Relaxed surfaces of NiAl9 (P4/mmm)

Miller indices refer to the conventional cell with roughly a = 2.8 Å, c = 18.9 Å. A slab's termination, or an adsorbate's site, needn't be the most stable one. Unless it was free, the lattice is the bulk crystal's, which may come from another functional.

A (105) slab (45 Al and 5 Ni atoms), relaxed in r2SCAN:
50
Lattice="2.8123 0 0 0 23.7165 0 0 0 23.5333" pbc="T T F"
Al 1.406 0.312 7.052
Al 0 2.74 7.125
Al 1.406 5.209 7.095
Al 0 7.686 7.074
Al 1.406 10.159 7.113
Al 0 12.607 7.131
Al 1.406 15.069 7.24
Al 0 17.603 7.388
Al 1.406 20.08 7.473
Ni 0 22.079 7.453
Al 0 1.148 9.444
Al 0 6.051 9.436
Al 1.406 8.482 9.431
Al 1.406 22.406 9.383
Al 1.406 3.605 9.457
Al 0 10.938 9.45
Al 1.406 13.369 9.49
Al 0 15.875 9.598
Ni 0 20.363 9.586
Al 1.406 18.357 9.746
Al 1.406 20.749 11.59
Al 0 23.251 11.721
Al 1.406 1.999 11.769
Al 0 4.435 11.777
Al 1.406 6.856 11.767
Al 0 9.277 11.756
Al 1.406 11.713 11.764
Al 0 14.177 11.812
Ni 0 18.714 11.767
Al 1.406 16.679 11.943
Al 1.406 19.071 13.787
Ni 0 17.065 13.948
Al 0 21.553 13.935
Al 1.406 0.343 14.044
Al 0 2.774 14.083
Al 1.406 5.23 14.102
Al 0 7.661 14.097
Al 1.406 10.107 14.076
Al 0 12.564 14.089
Al 1.406 15.022 14.151
Ni 0 15.349 16.08
Al 1.406 17.349 16.061
Al 0 19.825 16.145
Al 1.406 22.359 16.293
Al 0 1.105 16.403
Al 1.406 3.553 16.42
Al 1.406 8.503 16.438
Al 0 10.972 16.408
Al 0 6.026 16.459
Al 1.406 13.4 16.482

A (001) slab (9 Al and 1 Ni atoms), relaxed in r2SCAN with the first 4 atoms held:
10
Lattice="2.8123 0 0 0 2.8123 0 0 0 31.0583" pbc="T T F"
Al 1.406 1.406 12.026
Al 0 0 14.076
Al 1.406 1.406 16.096
Al 0 0 18.085
Al 0 0 6.97
Al 1.406 1.406 9.037
Ni 0 0 10.539
Al 1.406 1.406 20.069
Al 0 0 22.094
Al 1.406 1.406 24.134

A (103) slab (45 Al and 5 Ni atoms), relaxed in r2SCAN:
50
Lattice="2.8123 0 0 0 20.8788 0 0 0 26.5516" pbc="T T F"
Al 0 2.994 7.119
Al 1.406 13.956 7.26
Al 1.406 0.628 7.523
Al 0 11.565 7.627
Al 1.406 9.247 8.088
Ni 0 19.734 8.331
Al 0 6.92 8.567
Al 1.406 17.828 8.81
Al 1.406 4.551 8.982
Al 0 15.456 9.185
Al 0 2.054 9.651
Al 1.406 12.906 9.754
Al 1.406 20.508 10.132
Al 0 10.525 10.204
Al 1.406 8.149 10.695
Ni 0 18.591 10.818
Al 0 5.778 11.162
Al 1.406 16.66 11.37
Al 1.406 3.414 11.649
Al 0 14.234 11.779
Al 0 0.976 12.229
Al 1.406 11.767 12.295
Al 1.406 19.414 12.668
Al 0 9.396 12.801
Al 1.406 7.03 13.276
Ni 0 17.47 13.276
Al 0 4.665 13.75
Al 1.406 15.525 13.884
Al 1.406 2.293 14.257
Al 0 13.084 14.323
Al 0 20.705 14.773
Al 1.406 10.646 14.903
Al 1.406 18.279 15.181
Al 0 8.283 15.39
Ni 0 16.348 15.733
Al 1.406 5.911 15.857
Al 0 3.535 16.348
Al 1.406 14.432 16.42
Al 1.406 1.154 16.797
Al 0 12.006 16.9
Al 0 19.483 17.367
Al 1.406 9.509 17.569
Al 1.406 17.111 17.741
Al 0 7.14 17.985
Ni 0 15.205 18.22
Al 1.406 4.814 18.464
Al 0 2.495 18.925
Al 1.406 13.432 19.028
Al 1.406 0.105 19.292
Al 0 11.066 19.433
